Computed properties of AgAl2S3Br (Cm)

AgAl2S3Br was modelled from AgGa2S3I (Cm; itself a constructed crystal) by replacing I by Br, then replacing Ga by Al.

Method
Structure relaxed by HSE06 in the program VASP. Also run on that structure: MS2 (GPAW). Relaxed separately: r2SCAN (VASP) and the machine-learned potential PET-OMAD-S.

Computing times, on virtual CPUs of a shared Intel Xeon server
Method | k-points | One run
HSE06 (VASP) | 4×4×2 | not given
r2SCAN (VASP) | 7×7×4 | not given
MS2 (GPAW) | 7×7×4 | 8.9 min on 2 CPUs
r2SCANh (VASP) | 4×4×2 | not given
PET-OMAD-S | n/a | under 1 s on 1 CPU
One run is the wall time to compute the 7-atom cell from scratch, at fixed geometry with those k-points, plus any analysis of its bands, orbitals and charges, which differs between methods. Semilocal runs correct the energies, forces and stresses of HSE06 (VASP) for a coarse k-mesh, and a single run's time leaves them out.

The formation energy's elemental references include the Br2 molecule and the S8 molecule. The HSE06 k-mesh is coarse, which can put its gap about 0.05 eV off.

Structure
data_AgAl2S3Br
_symmetry_space_group_name_H-M 'Cm'
_symmetry_Int_Tables_number 8
_cell_length_a 12.657
_cell_length_b 3.696
_cell_length_c 7.278
_cell_angle_alpha 90
_cell_angle_beta 98.29
_cell_angle_gamma 90
loop_
_atom_site_label
_atom_site_fract_x
_atom_site_fract_y
_atom_site_fract_z
S1 0.4409 0 0.7544
S2 0.696 0 0.5503
S3 0.9611 0 0.323
Al1 0.2627 0 0.7143
Al2 0.511 0 0.4862
Ag1 0.0002 0 0.9987
Br1 0.2222 0 0.0125

Ag has 1 Br at 2.80 and 3 S at 2.48 to 2.60 Å.

Properties
Property | HSE06 | r2SCAN | PET-OMAD-S | MS2
Band gap (eV) | 3.32 | 2.69 | n/a | 2.58
Formation energy (eV/atom) | −1.033 | −1.087 | −0.903 | n/a
Volume per atom (Å³) | 24.06 | 23.73 | 23.08 | n/a
Bulk modulus (GPa) | n/a | n/a | 34 | n/a
Harmonic-mean electron mass (m_e) | 0.274 | 0.282 | n/a | n/a

In HSE06 the valence edge is mainly S p and Ag d; the conduction edge is mainly S s and Al s.

Stability
At 0 K, PET-OMAD-S finds no imaginary vibration in a supercell of 56 atoms.